Relaxed structures: P-62m TaN(10-11) on Fm-3m SrTe(100)

4 cells of TaN(10-11) on 5 of SrTe(100), with [10-1-2] along [01-3]; the film is strained by +1.7% and −1.4% in the plane and +0.2% along its normal. The learned potential PET-MAD placed the film on the substrate, for up to three pairs of terminations. DFT then relaxed up to 6 Å on each side of the interface, with the rest of the substrate held and the rest of the film rigid, and the same atoms of each slab alone.

The interface (60 N, 30 Sr, 60 Ta and 30 Te atoms), relaxed in r2SCAN+rVV10:
180
Lattice="4.723 9.446 0 -9.446 4.723 0 0 0 44.8" pbc="T T F"
Te -9.442 4.727 7.155
Te -4.719 4.727 7.155
Te 0.004 4.727 7.155
Te -4.719 9.45 7.155
Te 0.004 9.45 7.155
Sr -2.355 2.364 7.281
Sr -7.078 7.087 7.281
Sr -2.355 7.087 7.281
Sr 2.368 7.087 7.281
Sr -2.355 11.81 7.281
Te -2.358 2.365 10.54
Sr -9.439 4.728 10.497
Sr -4.716 4.728 10.497
Sr 0.007 4.728 10.497
Te -7.081 7.089 10.54
Te -2.358 7.089 10.54
Te 2.365 7.089 10.54
Sr -4.716 9.45 10.497
Sr 0.007 9.45 10.497
Te -2.358 11.812 10.54
Te 0 0 13.847
Sr -2.361 2.361 13.847
Te -4.723 4.723 13.847
Te 0 4.723 13.847
Sr -7.085 7.085 13.847
Sr -2.361 7.085 13.847
Sr 2.361 7.085 13.847
Te -4.723 9.446 13.847
Te 0 9.446 13.847
Sr -2.362 11.808 13.847
Sr 0 0 17.187
Te -2.361 2.361 17.187
Sr -4.723 4.723 17.187
Sr 0 4.723 17.187
Te -7.085 7.085 17.187
Te -2.361 7.085 17.187
Te 2.361 7.085 17.187
Sr -4.723 9.446 17.187
Sr 0 9.446 17.187
Te -2.362 11.808 17.187
Sr -2.34 2.411 20.531
Te -4.74 4.71 20.519
Te 0.034 4.727 20.469
Sr -7.107 7.045 20.461
Sr -2.32 7.109 20.505
Sr 2.344 7.096 20.496
Te -4.768 9.412 20.513
Te 4.7 9.423 20.481
Te 0.039 9.505 20.552
Sr -2.391 11.758 20.57
Te -2.217 7.183 23.742
Sr 0.081 4.768 23.798
Sr -4.624 4.855 23.805
Te -7.271 6.821 23.754
Te 2.309 7.068 23.832
Sr -4.845 9.134 23.83
Sr 4.605 9.303 23.773
Te -2.267 2.599 23.939
Sr 0.102 9.633 23.966
Te -2.66 11.588 24.02
N -0.525 5.224 26.181
N -5.22 7.736 26.213
N 4.193 8.872 26.207
N -0.45 11.158 26.218
Ta -6.86 6.65 26.641
Ta -2.155 4.134 26.671
Ta 2.549 7.776 26.651
Ta -2.138 10.136 26.683
N -7.24 4.512 27.033
Ta -0.825 7.06 26.991
Ta -0.825 1.168 27.122
Ta -5.48 3.496 27.075
N 2.164 5.679 27.081
N -2.576 8.063 27.072
N -2.583 2.117 27.151
Ta -5.528 9.43 27.165
Ta 0.749 4.173 27.429
Ta -3.978 6.538 27.403
Ta 0.741 10.03 27.433
Ta -3.958 12.479 27.407
N 0.829 2.029 27.973
N -3.887 4.375 28.006
N 0.791 7.891 27.975
N -3.877 10.32 27.992
N -1.156 3.936 28.536
N -5.861 6.313 28.524
N 3.58 7.488 28.513
N -1.157 9.846 28.547
Ta -7.597 5.174 29.049
Ta -2.897 2.797 29.099
Ta 1.831 6.349 29.07
Ta -2.889 8.711 29.073
N 1.438 4.272 29.492
Ta -1.455 5.715 29.47
N -3.283 6.637 29.469
Ta -6.174 8.071 29.501
Ta 3.277 9.252 29.488
N 1.438 10.161 29.497
Ta -1.452 11.619 29.486
N -3.279 12.551 29.469
Ta 0.031 2.716 29.867
Ta -4.7 5.086 29.864
Ta 0.02 8.613 29.867
Ta -4.698 10.995 29.863
N 0.151 0.643 30.436
N -4.586 3.002 30.447
N 0.134 6.54 30.431
N -4.577 8.912 30.445
N -1.847 2.547 30.973
N -6.573 4.915 30.96
N 2.873 6.095 30.964
N -1.851 8.453 30.967
Ta 1.127 4.943 31.509
Ta -3.595 7.305 31.508
Ta 1.126 10.841 31.515
Ta -3.593 13.212 31.505
N 0.757 2.862 31.916
Ta -2.147 4.32 31.916
N -3.966 5.223 31.916
Ta -6.87 6.681 31.916
Ta 2.576 7.862 31.916
N 0.757 8.765 31.916
Ta -2.147 10.223 31.916
N -3.966 11.127 31.916
Ta -0.681 1.327 32.32
Ta -5.404 3.688 32.32
Ta -0.681 7.231 32.32
Ta -5.404 9.592 32.32
N -0.56 5.139 32.867
N -5.283 7.5 32.867
N 4.163 8.681 32.867
N -0.56 11.043 32.867
N 2.169 4.699 33.404
N -2.555 7.06 33.404
N 2.168 10.602 33.404
N -2.554 12.964 33.404
Ta 0.435 3.543 33.965
Ta -4.288 5.905 33.965
Ta 0.435 9.447 33.965
Ta -4.288 11.809 33.965
N 0.037 1.484 34.366
Ta -2.875 2.905 34.369
N -4.686 3.846 34.366
Ta -7.598 5.267 34.369
Ta 1.848 6.447 34.369
N 0.036 7.388 34.366
Ta -2.875 8.809 34.369
N -4.686 9.75 34.366
Ta -1.384 5.833 34.754
Ta -6.107 8.194 34.754
Ta 3.339 9.375 34.754
Ta -1.384 11.737 34.754
N -1.263 3.751 35.283
N -5.986 6.112 35.283
N 3.46 7.293 35.283
N -1.263 9.655 35.283
N 1.454 3.337 35.872
N -3.269 5.698 35.872
N 1.454 9.241 35.872
N -3.269 11.602 35.872
Ta -0.302 2.048 36.421
Ta -5.025 4.41 36.421
Ta -0.302 7.952 36.421
Ta -5.025 10.313 36.421
Ta 1.203 5.165 36.782
Ta -3.52 7.526 36.782
Ta 1.203 11.069 36.782
Ta -3.52 13.43 36.782
N -0.659 5.914 36.875
N -5.382 8.276 36.875
N 4.064 9.456 36.875
N -0.659 11.818 36.875
Ta -2.072 4.345 37.056
Ta -6.795 6.706 37.056
Ta 2.651 7.887 37.056
Ta -2.072 10.248 37.056
N -1.958 2.462 37.655
N -6.681 4.823 37.655
N 2.765 6.004 37.655
N -1.958 8.366 37.655

The strained slab of P-62m TaN(10-11) alone (60 N and 60 Ta atoms), relaxed in r2SCAN+rVV10:
120
Lattice="4.723 9.446 0 -9.446 4.723 0 0 0 25.6" pbc="T T F"
N -0.521 5.274 7.08
N -5.244 7.636 7.08
N 4.202 8.817 7.08
N -0.521 11.178 7.08
Ta -2.107 4.254 7.637
Ta -6.83 6.615 7.637
Ta 2.616 7.796 7.637
Ta -2.107 10.158 7.637
N -2.525 2.149 7.902
N -7.248 4.511 7.902
N 2.198 5.692 7.902
N -2.525 8.053 7.902
Ta -0.789 1.124 7.966
Ta -5.512 3.485 7.967
Ta -0.789 7.027 7.967
Ta -5.512 9.389 7.967
Ta 0.786 4.168 8.273
Ta -3.937 6.53 8.273
Ta 0.786 10.072 8.273
Ta -3.937 12.433 8.273
N 0.826 2.017 8.879
N -3.897 4.379 8.879
N 0.826 7.921 8.879
N -3.897 10.282 8.879
N -1.147 3.943 9.428
N -5.87 6.305 9.428
N 3.576 7.485 9.428
N -1.147 9.847 9.428
Ta -2.894 2.795 9.951
Ta -7.617 5.156 9.951
Ta 1.829 6.337 9.951
Ta -2.894 8.698 9.951
N 1.435 4.268 10.356
Ta -1.454 5.721 10.371
N -3.288 6.63 10.356
Ta -6.177 8.082 10.371
Ta 3.269 9.263 10.371
N 1.435 10.172 10.356
Ta -1.454 11.624 10.371
N -3.288 12.533 10.356
Ta 0.024 2.717 10.748
Ta -4.699 5.079 10.748
Ta 0.024 8.621 10.748
Ta -4.699 10.983 10.748
N 0.146 0.641 11.323
N -4.577 3.003 11.323
N 0.146 6.545 11.323
N -4.577 8.906 11.323
N -1.851 2.547 11.846
N -6.574 4.909 11.846
N 2.872 6.09 11.846
N -1.851 8.451 11.846
Ta 1.128 4.939 12.39
Ta -3.595 7.301 12.39
Ta 1.128 10.843 12.39
Ta -3.595 13.204 12.39
N 0.757 2.858 12.798
Ta -2.147 4.316 12.798
N -3.966 5.22 12.798
Ta -6.87 6.678 12.798
Ta 2.576 7.859 12.798
N 0.757 8.762 12.798
Ta -2.147 10.22 12.798
N -3.966 11.124 12.798
Ta -0.681 1.324 13.202
Ta -5.404 3.685 13.202
Ta -0.681 7.228 13.202
Ta -5.404 9.589 13.202
N -0.56 5.136 13.749
N -5.283 7.497 13.749
N 4.163 8.678 13.749
N -0.56 11.039 13.749
N 2.169 4.695 14.286
N -2.555 7.057 14.286
N 2.168 10.599 14.286
N -2.555 12.961 14.286
Ta 0.435 3.54 14.847
Ta -4.288 5.902 14.847
Ta 0.435 9.444 14.847
Ta -4.288 11.805 14.847
N 0.037 1.481 15.248
N -4.686 3.843 15.248
N 0.037 7.385 15.248
N -4.686 9.746 15.248
Ta -2.875 2.902 15.251
Ta -7.598 5.263 15.251
Ta 1.848 6.444 15.251
Ta -2.875 8.806 15.251
Ta -1.384 5.83 15.636
Ta -6.107 8.191 15.636
Ta 3.339 9.372 15.636
Ta -1.384 11.734 15.636
N -1.263 3.748 16.165
N -5.986 6.109 16.165
N 3.46 7.29 16.165
N -1.263 9.651 16.165
N 1.454 3.334 16.753
N -3.269 5.695 16.753
N 1.454 9.237 16.753
N -3.269 11.599 16.753
Ta -0.302 2.045 17.303
Ta -5.025 4.407 17.303
Ta -0.302 7.949 17.303
Ta -5.025 10.31 17.303
Ta 1.203 5.162 17.664
Ta -3.52 7.523 17.664
Ta 1.203 11.065 17.664
Ta -3.52 13.427 17.664
N -0.659 5.911 17.757
N -5.382 8.272 17.757
N 4.064 9.453 17.757
N -0.659 11.815 17.757
Ta -2.073 4.341 17.938
Ta -6.795 6.703 17.938
Ta 2.651 7.884 17.938
Ta -2.073 10.245 17.938
N -1.958 2.459 18.537
N -6.681 4.82 18.537
N 2.765 6.001 18.537
N -1.958 8.362 18.537
